Relaxed structures from a DFT study of an adlayer of CHC on Al/Ir-terminated IrAl(110)

They can include metastable forms and reference structures, such as a clean host or a free molecule. Learned potentials proposed many of the starting structures, and made any amorphous part.

A slab (Al32C16H8Ir32), relaxed in rev-vdW-DF2 with the first 32 atoms held:
88
Lattice="10.4141 0 0 -3.4714 9.8185 0 0 0 25" pbc="T T F"
Ir 0.868 1.227 6
Al 3.471 1.227 6
Ir 6.075 1.227 6
Al 8.678 1.227 6
Al 0 3.682 6
Ir 2.603 3.682 6
Al 5.207 3.682 6
Ir 7.81 3.682 6
Ir -0.868 6.136 6
Al 1.736 6.136 6
Ir 4.339 6.136 6
Al 6.943 6.136 6
Al -1.736 8.591 6
Ir 0.868 8.591 6
Al 3.471 8.591 6
Ir 6.075 8.591 6
Al 0 0 8.126
Ir 2.603 0 8.126
Al 5.207 0 8.126
Ir 7.81 0 8.126
Ir -0.868 2.455 8.126
Al 1.736 2.455 8.126
Ir 4.339 2.455 8.126
Al 6.943 2.455 8.126
Al -1.736 4.909 8.126
Ir 0.868 4.909 8.126
Al 3.471 4.909 8.126
Ir 6.075 4.909 8.126
Ir -2.603 7.364 8.126
Al 0 7.364 8.126
Ir 2.603 7.364 8.126
Al 5.207 7.364 8.126
Al 3.506 1.202 10.241
Al 8.714 1.202 10.241
Al 0.035 3.657 10.241
Al 5.242 3.657 10.241
Al 1.771 6.112 10.241
Al 6.978 6.112 10.241
Al -1.701 8.566 10.241
Al 3.506 8.566 10.241
Ir 0.9 1.205 10.261
Ir 6.107 1.205 10.261
Ir 2.635 3.659 10.26
Ir 7.843 3.659 10.261
Ir -0.836 6.114 10.26
Ir 4.371 6.114 10.26
Ir 0.9 8.569 10.26
Ir 6.107 8.569 10.261
Ir -0.785 2.396 12.343
Ir 4.422 2.396 12.343
Ir 0.95 4.851 12.342
Ir 6.157 4.851 12.343
Ir -2.521 7.305 12.343
Ir 2.686 7.305 12.343
Ir -0.785 9.76 12.343
Ir 4.422 9.76 12.343
Al 1.793 2.414 12.415
Al 7 2.414 12.415
Al -1.678 4.869 12.415
Al 3.529 4.869 12.415
Al 0.057 7.323 12.415
Al 5.264 7.323 12.415
Al -3.414 9.778 12.415
Al 1.793 9.778 12.415
C 1.587 0.719 13.822
C 6.794 0.719 13.821
C 3.322 3.173 13.821
C 8.529 3.173 13.822
C -0.149 5.628 13.822
C 5.058 5.628 13.822
C 1.586 8.082 13.822
C 6.794 8.082 13.822
C 0.517 1.476 13.995
C 5.724 1.476 13.995
C 2.252 3.93 13.995
C 7.459 3.93 13.995
C -1.219 6.385 13.995
C 3.988 6.385 13.995
C 0.516 8.839 13.995
C 5.724 8.839 13.995
H 0.042 1.811 14.92
H 5.25 1.811 14.92
H 1.777 4.265 14.92
H 6.984 4.266 14.92
H -1.694 6.721 14.92
H 3.513 6.72 14.92
H 0.041 9.175 14.92
H 5.249 9.175 14.92

A slab (Al32C16H8Ir32), relaxed in rev-vdW-DF2 with the first 32 atoms held:
88
Lattice="10.4141 0 0 -3.4714 9.8185 0 0 0 25" pbc="T T F"
Ir 0.868 1.227 6
Al 3.471 1.227 6
Ir 6.075 1.227 6
Al 8.678 1.227 6
Al 0 3.682 6
Ir 2.603 3.682 6
Al 5.207 3.682 6
Ir 7.81 3.682 6
Ir -0.868 6.136 6
Al 1.736 6.136 6
Ir 4.339 6.136 6
Al 6.943 6.136 6
Al -1.736 8.591 6
Ir 0.868 8.591 6
Al 3.471 8.591 6
Ir 6.075 8.591 6
Al 0 0 8.126
Ir 2.603 0 8.126
Al 5.207 0 8.126
Ir 7.81 0 8.126
Ir -0.868 2.455 8.126
Al 1.736 2.455 8.126
Ir 4.339 2.455 8.126
Al 6.943 2.455 8.126
Al -1.736 4.909 8.126
Ir 0.868 4.909 8.126
Al 3.471 4.909 8.126
Ir 6.075 4.909 8.126
Ir -2.603 7.364 8.126
Al 0 7.364 8.126
Ir 2.603 7.364 8.126
Al 5.207 7.364 8.126
Al 3.508 1.217 10.23
Al 8.715 1.217 10.23
Al 0.021 3.651 10.23
Ir 2.641 3.655 10.247
Al 5.229 3.651 10.23
Ir 7.848 3.655 10.247
Al 1.772 6.127 10.23
Al 6.979 6.127 10.23
Al -1.714 8.56 10.23
Ir 0.906 8.564 10.247
Al 3.493 8.56 10.23
Ir 6.113 8.564 10.247
Ir 0.882 1.217 10.277
Ir 6.089 1.217 10.277
Ir -0.854 6.126 10.277
Ir 4.354 6.126 10.277
Ir 0.932 4.864 12.274
Ir 6.139 4.864 12.274
Ir -0.804 9.773 12.274
Ir 4.403 9.773 12.274
Ir -0.775 2.389 12.413
Ir 4.431 2.389 12.413
Al 1.825 2.504 12.438
Al 7.032 2.504 12.439
Al 3.455 4.808 12.439
Al 8.662 4.808 12.438
Ir -2.511 7.298 12.413
Ir 2.696 7.298 12.413
Al 0.089 7.413 12.439
Al 5.297 7.413 12.438
Al 1.719 9.717 12.438
Al 6.926 9.717 12.439
C 1.601 0.709 13.69
C 6.808 0.709 13.69
C -0.134 5.618 13.69
C 5.073 5.618 13.69
C 0.522 1.472 13.94
C 5.729 1.471 13.941
C -1.214 6.38 13.941
C 3.994 6.381 13.94
C 3.455 3.081 14.034
C 8.661 3.08 14.034
C 1.718 7.989 14.034
C 6.926 7.99 14.034
H 0.161 1.728 14.943
H 5.367 1.727 14.943
H -1.576 6.635 14.943
H 3.633 6.637 14.943
C 2.976 3.42 15.115
C 8.181 3.42 15.114
C 1.239 8.328 15.115
C 6.447 8.329 15.116
H 2.482 3.768 16.001
H 7.686 3.768 15.999
H 0.745 8.677 16.001
H 5.954 8.677 16.001

A slab (Al32C18H9Ir32), relaxed in rev-vdW-DF2 with the first 32 atoms held:
91
Lattice="10.4141 0 0 -3.4714 9.8185 0 0 0 25" pbc="T T F"
Ir 0.868 1.227 6
Al 3.471 1.227 6
Ir 6.075 1.227 6
Al 8.678 1.227 6
Al 0 3.682 6
Ir 2.603 3.682 6
Al 5.207 3.682 6
Ir 7.81 3.682 6
Ir -0.868 6.136 6
Al 1.736 6.136 6
Ir 4.339 6.136 6
Al 6.943 6.136 6
Al -1.736 8.591 6
Ir 0.868 8.591 6
Al 3.471 8.591 6
Ir 6.075 8.591 6
Al 0 0 8.126
Ir 2.603 0 8.126
Al 5.207 0 8.126
Ir 7.81 0 8.126
Ir -0.868 2.455 8.126
Al 1.736 2.455 8.126
Ir 4.339 2.455 8.126
Al 6.943 2.455 8.126
Al -1.736 4.909 8.126
Ir 0.868 4.909 8.126
Al 3.471 4.909 8.126
Ir 6.075 4.909 8.126
Ir -2.603 7.364 8.126
Al 0 7.364 8.126
Ir 2.603 7.364 8.126
Al 5.207 7.364 8.126
Al 3.466 1.209 10.223
Ir 6.081 1.221 10.236
Al 8.686 1.215 10.241
Al 0.013 3.677 10.24
Ir 2.617 3.678 10.239
Al 5.229 3.692 10.216
Al 1.749 6.131 10.224
Al 6.941 6.111 10.24
Al -1.716 8.605 10.245
Ir 0.883 8.594 10.238
Al 3.479 8.581 10.226
Ir 0.856 1.253 10.279
Ir 7.84 3.64 10.302
Ir -0.865 6.133 10.278
Ir 4.336 6.127 10.267
Ir 6.091 8.574 10.281
Ir 4.358 2.457 12.304
Ir 0.856 4.925 12.343
Ir 2.596 7.365 12.307
Ir 4.384 9.777 12.341
Ir 2.671 0.004 12.353
Al 1.867 2.522 12.447
Ir 6.085 4.862 12.355
Al 8.675 4.887 12.38
Ir -2.593 7.343 12.371
Al 5.156 7.309 12.415
Al 0.023 7.393 12.375
Al -3.409 9.792 12.364
Al 5.26 0.086 12.451
Ir -0.825 2.427 12.463
Al 6.868 2.36 12.458
Al 3.448 4.861 12.476
C 0.414 1.599 13.739
C 8.368 3.237 13.761
C -1.442 6.537 13.767
C 1.516 8.175 13.773
C 6.671 8.156 13.761
C 1.522 0.877 13.919
C 7.265 3.956 13.94
C 5.011 5.62 13.859
C -0.367 5.785 13.927
C 5.607 8.922 13.927
C 0.45 8.981 13.92
C 6.9 0.637 13.978
C 1.806 4.254 13.981
C 3.952 6.358 14.066
C 4.348 2.443 14.272
H 1.95 0.684 14.916
H 6.801 4.187 14.906
H 0.053 5.485 14.894
H 3.434 6.728 14.947
H 5.198 9.233 14.895
H 0.088 9.311 14.905
C 6.668 0.833 15.171
C 2.032 4.046 15.173
C 4.343 2.419 15.501
H 6.439 1.035 16.195
H 2.274 3.833 16.192
H 4.347 2.421 16.571

A slab (Al32C18H9Ir32), relaxed in rev-vdW-DF2 with the first 32 atoms held:
91
Lattice="10.4141 0 0 -3.4714 9.8185 0 0 0 25" pbc="T T F"
Ir 0.868 1.227 6
Al 3.471 1.227 6
Ir 6.075 1.227 6
Al 8.678 1.227 6
Al 0 3.682 6
Ir 2.603 3.682 6
Al 5.207 3.682 6
Ir 7.81 3.682 6
Ir -0.868 6.136 6
Al 1.736 6.136 6
Ir 4.339 6.136 6
Al 6.943 6.136 6
Al -1.736 8.591 6
Ir 0.868 8.591 6
Al 3.471 8.591 6
Ir 6.075 8.591 6
Al 0 0 8.126
Ir 2.603 0 8.126
Al 5.207 0 8.126
Ir 7.81 0 8.126
Ir -0.868 2.455 8.126
Al 1.736 2.455 8.126
Ir 4.339 2.455 8.126
Al 6.943 2.455 8.126
Al -1.736 4.909 8.126
Ir 0.868 4.909 8.126
Al 3.471 4.909 8.126
Ir 6.075 4.909 8.126
Ir -2.603 7.364 8.126
Al 0 7.364 8.126
Ir 2.603 7.364 8.126
Al 5.207 7.364 8.126
Al 3.455 1.224 10.211
Ir 2.567 3.695 10.212
Al 5.186 3.695 10.236
Ir -0.857 6.129 10.213
Al 1.722 6.148 10.221
Al 6.929 6.133 10.235
Al -1.724 8.598 10.211
Ir 0.888 8.585 10.234
Al 3.469 8.607 10.226
Ir 0.848 1.241 10.25
Ir 6.071 1.226 10.271
Al 8.679 1.249 10.269
Al -0.024 3.675 10.261
Ir 7.788 3.69 10.304
Ir 4.336 6.14 10.26
Ir 6.061 8.617 10.266
Ir 2.51 0.051 12.247
Ir 4.269 2.468 12.295
Ir 0.837 4.968 12.347
Ir 2.579 7.402 12.279
Ir 7.807 7.369 12.271
Ir 7.789 0.009 12.387
Ir 9.478 2.518 12.408
Al 3.361 4.81 12.424
Ir 6.008 4.929 12.362
Al 5.091 0.005 12.541
Al 6.805 2.407 12.479
Al 1.717 2.485 12.532
Al -1.688 5.036 12.463
Al 5.31 7.426 12.463
Al 0.046 0.011 12.589
Al -0.002 7.393 12.56
C 3.638 6.601 13.655
C 7.158 4.156 13.769
C 4.692 5.813 13.922
C -0.167 9.163 13.925
C 6.68 0.654 13.952
C 0.165 1.915 13.978
C 8.253 3.447 13.995
C 5.393 9.112 13.95
C -2.349 6.975 14.207
C 4.024 2.687 14.256
C 0.938 5.014 14.335
C 0.407 8.44 14.759
H 5.043 5.518 14.914
C 0.801 1.737 15.018
H 8.72 3.229 14.963
C 6.278 0.86 15.099
C 5.81 8.855 15.082
C -2.228 6.67 15.391
C 3.87 2.889 15.458
H 0.872 7.849 15.527
C 0.987 5.06 15.56
H 1.438 1.504 15.85
H 5.804 1.129 16.021
H 6.295 8.539 15.984
H -2.062 6.388 16.411
H 3.718 3.103 16.497
H 1.038 5.057 16.63

A slab (Al32C18H9Ir32), relaxed in rev-vdW-DF2 with the first 32 atoms held:
91
Lattice="10.4141 0 0 -3.4714 9.8185 0 0 0 25" pbc="T T F"
Ir 0.868 1.227 6
Al 3.471 1.227 6
Ir 6.075 1.227 6
Al 8.678 1.227 6
Al 0 3.682 6
Ir 2.603 3.682 6
Al 5.207 3.682 6
Ir 7.81 3.682 6
Ir -0.868 6.136 6
Al 1.736 6.136 6
Ir 4.339 6.136 6
Al 6.943 6.136 6
Al -1.736 8.591 6
Ir 0.868 8.591 6
Al 3.471 8.591 6
Ir 6.075 8.591 6
Al 0 0 8.126
Ir 2.603 0 8.126
Al 5.207 0 8.126
Ir 7.81 0 8.126
Ir -0.868 2.455 8.126
Al 1.736 2.455 8.126
Ir 4.339 2.455 8.126
Al 6.943 2.455 8.126
Al -1.736 4.909 8.126
Ir 0.868 4.909 8.126
Al 3.471 4.909 8.126
Ir 6.075 4.909 8.126
Ir -2.603 7.364 8.126
Al 0 7.364 8.126
Ir 2.603 7.364 8.126
Al 5.207 7.364 8.126
Ir 0.853 1.244 10.235
Al 3.462 1.226 10.205
Ir 2.58 3.688 10.207
Al 5.186 3.698 10.234
Ir -0.875 6.135 10.247
Al 1.719 6.154 10.215
Al -1.736 8.582 10.225
Ir 0.875 8.586 10.229
Al 3.45 8.617 10.226
Ir 6.057 1.236 10.27
Al 8.663 1.258 10.259
Al -0.027 3.675 10.253
Ir 7.783 3.699 10.306
Ir 4.328 6.143 10.25
Al 6.935 6.149 10.259
Ir 6.06 8.62 10.281
Ir 2.526 0.058 12.234
Ir 4.259 2.478 12.307
Ir 0.846 4.965 12.311
Ir 2.539 7.42 12.284
Ir 7.776 0.013 12.362
Ir 9.46 2.526 12.401
Al 3.357 4.823 12.427
Ir 5.996 4.935 12.358
Al 5.209 7.376 12.379
Ir 7.772 7.42 12.357
Al 0.05 0.126 12.471
Al 6.79 2.408 12.485
Al 1.715 2.493 12.528
Al -1.699 5 12.488
Al 5.093 0.018 12.582
Al 0.007 7.408 12.601
C 3.597 6.623 13.677
C 7.099 4.129 13.795
C 5.47 9.062 13.79
C 4.635 5.817 13.935
C 6.721 0.641 13.976
C 0.14 1.911 13.974
C 8.175 3.375 13.987
C -1.71 6.656 13.97
C 6.567 8.352 13.977
C -0.151 9.291 13.963
C 4.089 2.65 14.278
C 1.163 4.909 14.271
H 4.978 5.476 14.914
H 7.046 8.096 14.929
C 0.461 8.779 14.91
C 0.791 1.712 15.001
H 8.596 3.066 14.95
C 6.394 0.869 15.141
C -1.44 6.291 15.117
C 3.987 2.809 15.492
C 1.364 4.926 15.482
H 0.999 8.323 15.718
H 1.442 1.476 15.82
H -1.077 5.901 16.046
H 5.996 1.152 16.094
H 3.892 2.967 16.547
H 1.574 4.899 16.532

A slab (Al32C18H9Ir32), relaxed in rev-vdW-DF2 with the first 32 atoms held:
91
Lattice="10.4141 0 0 -3.4714 9.8185 0 0 0 25" pbc="T T F"
Ir 0.868 1.227 6
Al 3.471 1.227 6
Ir 6.075 1.227 6
Al 8.678 1.227 6
Al 0 3.682 6
Ir 2.603 3.682 6
Al 5.207 3.682 6
Ir 7.81 3.682 6
Ir -0.868 6.136 6
Al 1.736 6.136 6
Ir 4.339 6.136 6
Al 6.943 6.136 6
Al -1.736 8.591 6
Ir 0.868 8.591 6
Al 3.471 8.591 6
Ir 6.075 8.591 6
Al 0 0 8.126
Ir 2.603 0 8.126
Al 5.207 0 8.126
Ir 7.81 0 8.126
Ir -0.868 2.455 8.126
Al 1.736 2.455 8.126
Ir 4.339 2.455 8.126
Al 6.943 2.455 8.126
Al -1.736 4.909 8.126
Ir 0.868 4.909 8.126
Al 3.471 4.909 8.126
Ir 6.075 4.909 8.126
Ir -2.603 7.364 8.126
Al 0 7.364 8.126
Ir 2.603 7.364 8.126
Al 5.207 7.364 8.126
Al 3.461 1.205 10.242
Ir 6.054 1.244 10.202
Al 8.688 1.232 10.232
Al 0.008 3.668 10.237
Ir 2.63 3.669 10.21
Al 5.224 3.701 10.232
Al 1.752 6.126 10.203
Ir 0.867 8.583 10.239
Al 3.476 8.583 10.195
Ir 0.859 1.235 10.301
Ir 7.835 3.668 10.321
Ir -0.881 6.141 10.27
Ir 4.349 6.134 10.257
Al 6.935 6.121 10.255
Al -1.722 8.604 10.266
Ir 6.096 8.573 10.266
Ir 4.356 2.454 12.323
Ir 0.907 4.899 12.29
Ir 2.594 7.378 12.258
Ir 4.344 9.789 12.257
Al 5.265 0.104 12.422
Al 6.876 2.347 12.427
Al 1.867 2.537 12.417
Ir 6.088 4.88 12.383
Ir 7.798 7.351 12.406
Ir -0.811 9.794 12.379
Ir -0.826 2.43 12.46
Al -1.647 4.94 12.479
Al 3.444 4.908 12.475
Al -0.022 7.269 12.461
Al 5.133 7.378 12.535
Al 6.888 9.746 12.453
C 0.434 1.617 13.723
C 1.542 8.159 13.676
C 8.347 3.223 13.754
C 1.537 0.9 13.934
C 7.232 3.923 13.948
C 4.981 5.539 13.918
C 0.474 8.953 13.915
C -1.589 6.604 13.984
C 6.752 8.117 13.963
C 7.32 0.308 14.16
C 1.207 4.665 14.244
C 4.276 2.421 14.311
H 1.974 0.747 14.932
H 6.764 4.091 14.927
C 4.301 5.816 14.909
H 0.171 9.246 14.93
C -1.22 6.307 15.12
C 6.357 8.462 15.078
C 7.015 0.534 15.329
C 1.381 4.448 15.441
C 4.211 2.373 15.535
H 3.647 6.112 15.706
H 5.868 8.859 15.947
H -0.782 5.966 16.036
H 6.706 0.774 16.326
H 1.544 4.21 16.472
H 4.158 2.373 16.605

A slab (Al32C20H10Ir32), relaxed in rev-vdW-DF2 with the first 32 atoms held:
94
Lattice="10.4141 0 0 -3.4714 9.8185 0 0 0 25" pbc="T T F"
Ir 0.868 1.227 6
Al 3.471 1.227 6
Ir 6.075 1.227 6
Al 8.678 1.227 6
Al 0 3.682 6
Ir 2.603 3.682 6
Al 5.207 3.682 6
Ir 7.81 3.682 6
Ir -0.868 6.136 6
Al 1.736 6.136 6
Ir 4.339 6.136 6
Al 6.943 6.136 6
Al -1.736 8.591 6
Ir 0.868 8.591 6
Al 3.471 8.591 6
Ir 6.075 8.591 6
Al 0 0 8.126
Ir 2.603 0 8.126
Al 5.207 0 8.126
Ir 7.81 0 8.126
Ir -0.868 2.455 8.126
Al 1.736 2.455 8.126
Ir 4.339 2.455 8.126
Al 6.943 2.455 8.126
Al -1.736 4.909 8.126
Ir 0.868 4.909 8.126
Al 3.471 4.909 8.126
Ir 6.075 4.909 8.126
Ir -2.603 7.364 8.126
Al 0 7.364 8.126
Ir 2.603 7.364 8.126
Al 5.207 7.364 8.126
Ir 0.873 1.236 10.243
Al 3.474 1.23 10.218
Al 8.687 1.236 10.235
Al -0.001 3.679 10.218
Ir 2.6 3.672 10.243
Al 5.201 3.673 10.235
Ir -0.863 6.146 10.243
Al 1.738 6.139 10.218
Al 6.951 6.145 10.236
Al -1.736 8.588 10.218
Ir 0.865 8.582 10.243
Al 3.465 8.582 10.235
Ir 6.085 1.204 10.282
Ir 7.803 3.705 10.282
Ir 4.35 6.113 10.282
Ir 6.067 8.615 10.282
Ir 2.606 0 12.308
Ir 4.361 2.41 12.33
Ir 9.528 2.498 12.331
Ir 0.87 4.909 12.308
Ir 2.626 7.319 12.33
Ir 7.792 7.408 12.33
Ir 7.812 0 12.401
Al 6.945 2.455 12.355
Ir 6.077 4.909 12.401
Al 5.209 7.364 12.356
Al 0.107 0.103 12.461
Al 3.368 4.806 12.461
Al -1.629 5.013 12.462
Al 1.632 9.714 12.461
Al 1.738 2.454 12.557
Al 0.002 7.364 12.557
C 6.624 0.809 13.734
C 7.265 4.1 13.735
C 4.889 5.718 13.735
C 5.528 9.01 13.736
C 5.534 1.534 13.92
C 0.107 1.797 13.937
C 3.369 3.113 13.937
C 8.355 3.375 13.921
C 3.799 6.443 13.92
C -1.629 6.707 13.936
C 1.633 8.021 13.937
C 6.618 8.284 13.921
C 2.608 0 14.27
C 0.871 4.91 14.27
H 5.084 1.774 14.89
H 8.804 3.134 14.891
H 3.35 6.684 14.89
H 7.067 8.043 14.891
C 0.335 1.601 15.132
C 3.144 3.307 15.133
C -1.402 6.512 15.132
C 1.41 8.214 15.133
C 2.612 0 15.499
C 0.873 4.91 15.499
H 0.561 1.398 16.157
H 2.926 3.509 16.159
H -1.179 6.309 16.157
H 1.193 8.415 16.16
H 2.613 0 16.57
H 0.874 4.909 16.57

A slab (Al32C20H10Ir32), relaxed in rev-vdW-DF2 with the first 32 atoms held:
94
Lattice="10.4141 0 0 -3.4714 9.8185 0 0 0 25" pbc="T T F"
Ir 0.868 1.227 6
Al 3.471 1.227 6
Ir 6.075 1.227 6
Al 8.678 1.227 6
Al 0 3.682 6
Ir 2.603 3.682 6
Al 5.207 3.682 6
Ir 7.81 3.682 6
Ir -0.868 6.136 6
Al 1.736 6.136 6
Ir 4.339 6.136 6
Al 6.943 6.136 6
Al -1.736 8.591 6
Ir 0.868 8.591 6
Al 3.471 8.591 6
Ir 6.075 8.591 6
Al 0 0 8.126
Ir 2.603 0 8.126
Al 5.207 0 8.126
Ir 7.81 0 8.126
Ir -0.868 2.455 8.126
Al 1.736 2.455 8.126
Ir 4.339 2.455 8.126
Al 6.943 2.455 8.126
Al -1.736 4.909 8.126
Ir 0.868 4.909 8.126
Al 3.471 4.909 8.126
Ir 6.075 4.909 8.126
Ir -2.603 7.364 8.126
Al 0 7.364 8.126
Ir 2.603 7.364 8.126
Al 5.207 7.364 8.126
Al 3.466 1.227 10.241
Ir 6.061 1.222 10.239
Al 8.698 1.237 10.221
Al 0.005 3.682 10.241
Al 5.187 3.673 10.221
Ir 7.825 3.688 10.239
Al 1.736 6.122 10.23
Ir 4.325 6.133 10.249
Al 6.936 6.151 10.209
Al -1.736 8.606 10.23
Al 3.478 8.577 10.209
Ir 6.089 8.595 10.249
Ir 0.862 1.243 10.258
Ir 2.61 3.666 10.258
Ir -0.885 6.161 10.28
Ir 0.885 8.566 10.28
Ir 6.073 4.922 12.244
Ir 4.341 9.806 12.244
Ir 2.563 0.021 12.331
Al 6.943 2.455 12.343
Ir 0.908 4.888 12.331
Ir 2.657 7.318 12.349
Ir 7.757 7.409 12.349
Ir 4.401 2.395 12.361
Ir 9.485 2.513 12.361
Al 5.207 7.364 12.429
Al -0.012 0.079 12.512
Al 3.483 4.829 12.512
Al -1.611 5.012 12.487
Al 1.61 9.716 12.487
Al 1.736 2.455 12.59
Al 0 7.364 12.567
C 6.754 0.716 13.677
C 7.132 4.193 13.677
C 5.662 1.464 13.913
C 8.224 3.446 13.913
C 3.708 6.578 13.902
C -1.593 6.686 13.921
C 1.595 8.042 13.922
C 6.704 8.146 13.902
C 0.015 1.794 13.984
C 3.453 3.112 13.983
C 2.608 0.017 14.291
C 0.863 4.891 14.291
H 5.263 1.703 14.904
H 8.622 3.205 14.904
C 4.192 6.205 14.97
C 6.218 8.512 14.972
C -1.37 6.535 15.126
C 1.372 8.195 15.127
C 0.304 1.638 15.172
C 3.162 3.263 15.171
C 2.664 0.007 15.52
C 0.805 4.897 15.52
H 4.737 5.798 15.798
H 5.673 8.914 15.803
H 0.622 1.455 16.175
H 2.84 3.441 16.175
H -1.191 6.417 16.172
H 1.196 8.316 16.173
H 2.671 0.019 16.59
H 0.801 4.888 16.59

A slab (Al32C20H10Ir32), relaxed in rev-vdW-DF2 with the first 32 atoms held:
94
Lattice="10.4141 0 0 -3.4714 9.8185 0 0 0 25" pbc="T T F"
Ir 0.868 1.227 6
Al 3.471 1.227 6
Ir 6.075 1.227 6
Al 8.678 1.227 6
Al 0 3.682 6
Ir 2.603 3.682 6
Al 5.207 3.682 6
Ir 7.81 3.682 6
Ir -0.868 6.136 6
Al 1.736 6.136 6
Ir 4.339 6.136 6
Al 6.943 6.136 6
Al -1.736 8.591 6
Ir 0.868 8.591 6
Al 3.471 8.591 6
Ir 6.075 8.591 6
Al 0 0 8.126
Ir 2.603 0 8.126
Al 5.207 0 8.126
Ir 7.81 0 8.126
Ir -0.868 2.455 8.126
Al 1.736 2.455 8.126
Ir 4.339 2.455 8.126
Al 6.943 2.455 8.126
Al -1.736 4.909 8.126
Ir 0.868 4.909 8.126
Al 3.471 4.909 8.126
Ir 6.075 4.909 8.126
Ir -2.603 7.364 8.126
Al 0 7.364 8.126
Ir 2.603 7.364 8.126
Al 5.207 7.364 8.126
Ir 0.862 1.236 10.244
Al 3.463 1.218 10.22
Al 8.665 1.242 10.238
Al -0.013 3.675 10.217
Ir 2.59 3.677 10.202
Al 5.199 3.68 10.226
Ir -0.858 6.139 10.242
Al 1.739 6.15 10.217
Al 6.955 6.151 10.246
Al -1.737 8.583 10.232
Al 3.453 8.601 10.239
Ir 6.06 1.222 10.266
Ir 7.783 3.705 10.292
Ir 4.352 6.122 10.28
Ir 0.866 8.591 10.252
Ir 6.069 8.615 10.281
Ir 4.309 2.464 12.305
Ir 9.507 2.501 12.32
Ir 0.884 4.911 12.291
Ir 2.62 7.339 12.323
Ir -0.87 9.794 12.316
Ir 7.804 0.007 12.358
Al 3.366 4.798 12.426
Ir 6.065 4.91 12.402
Al 5.205 7.398 12.376
Ir 7.776 7.408 12.35
Al 0.095 0.112 12.5
Al 6.838 2.383 12.45
Al 1.764 2.451 12.503
Al -1.625 5.006 12.453
Al 5.119 0.025 12.611
Al 0.005 7.369 12.561
C 7.257 4.082 13.707
C 4.852 5.705 13.71
C 5.489 9.054 13.807
C 0.181 1.858 13.892
C 8.345 3.357 13.91
C 3.768 6.433 13.912
C -1.653 6.668 13.945
C 1.607 8.038 13.918
C 6.804 0.744 13.962
C 6.576 8.318 13.968
C 4.091 2.789 14.255
C 1.097 4.859 14.258
C -0.95 9.739 14.273
H 8.77 3.107 14.888
H 3.313 6.647 14.886
H 7.06 8.053 14.915
C 0.641 1.895 15.038
C 6.462 1.05 15.105
C -1.364 6.377 15.107
C 1.334 8.171 15.115
C 4.007 3.073 15.446
C 1.243 4.868 15.478
C -1.037 9.647 15.495
H 6.017 1.411 16.01
H 1.087 1.922 16.009
H -1.019 6.049 16.065
H 1.065 8.341 16.135
H 3.917 3.333 16.48
H 1.401 4.854 16.537
H -1.118 9.598 16.562

A slab (Al32C20H10Ir32), relaxed in rev-vdW-DF2 with the first 32 atoms held:
94
Lattice="10.4141 0 0 -3.4714 9.8185 0 0 0 25" pbc="T T F"
Ir 0.868 1.227 6
Al 3.471 1.227 6
Ir 6.075 1.227 6
Al 8.678 1.227 6
Al 0 3.682 6
Ir 2.603 3.682 6
Al 5.207 3.682 6
Ir 7.81 3.682 6
Ir -0.868 6.136 6
Al 1.736 6.136 6
Ir 4.339 6.136 6
Al 6.943 6.136 6
Al -1.736 8.591 6
Ir 0.868 8.591 6
Al 3.471 8.591 6
Ir 6.075 8.591 6
Al 0 0 8.126
Ir 2.603 0 8.126
Al 5.207 0 8.126
Ir 7.81 0 8.126
Ir -0.868 2.455 8.126
Al 1.736 2.455 8.126
Ir 4.339 2.455 8.126
Al 6.943 2.455 8.126
Al -1.736 4.909 8.126
Ir 0.868 4.909 8.126
Al 3.471 4.909 8.126
Ir 6.075 4.909 8.126
Ir -2.603 7.364 8.126
Al 0 7.364 8.126
Ir 2.603 7.364 8.126
Al 5.207 7.364 8.126
Ir 0.873 1.238 10.245
Al 3.472 1.23 10.23
Al 8.689 1.23 10.235
Al -0.001 3.679 10.23
Ir 2.599 3.671 10.245
Al 5.197 3.679 10.235
Al 1.73 6.133 10.221
Al 6.939 6.133 10.229
Al -1.73 8.594 10.221
Al 3.475 8.594 10.229
Ir 6.065 1.223 10.254
Ir 7.82 3.686 10.254
Ir 4.328 6.129 10.266
Ir -0.878 6.152 10.27
Ir 0.878 8.576 10.27
Ir 6.086 8.599 10.266
Ir 2.583 0.012 12.319
Ir 7.817 0.004 12.308
Ir 4.384 2.395 12.346
Ir 9.502 2.514 12.346
Ir 0.888 4.897 12.319
Ir 6.068 4.905 12.308
Ir 2.635 7.321 12.328
Ir 7.779 7.406 12.328
Al 6.943 2.454 12.378
Al 5.207 7.364 12.377
Al 0.047 0.116 12.473
Al 3.425 4.792 12.473
Al -1.64 4.999 12.491
Al 1.64 9.728 12.491
Al 1.736 2.454 12.586
Al 0 7.364 12.574
C 6.711 0.756 13.768
C 7.175 4.153 13.768
C 3.735 6.534 13.799
C 6.68 8.193 13.799
C 5.615 1.49 13.941
C 8.27 3.419 13.941
C -1.601 6.686 13.927
C 1.601 8.041 13.927
C 0.062 1.821 13.967
C 3.409 3.087 13.967
C 4.794 5.784 13.989
C 5.621 8.943 13.99
C 0.876 4.914 14.28
C -0.875 9.813 14.28
H 5.158 1.753 14.901
H 8.727 3.156 14.901
H 5.273 5.453 14.91
H 5.142 9.275 14.91
C -1.395 6.542 15.134
C 1.396 8.185 15.135
C 0.327 1.638 15.156
C 3.145 3.269 15.156
C 0.852 4.931 15.509
C -0.851 9.795 15.509
H 0.599 1.439 16.17
H 2.873 3.468 16.17
H -1.209 6.401 16.177
H 1.21 8.325 16.178
H 0.865 4.942 16.58
H -0.863 9.784 16.58
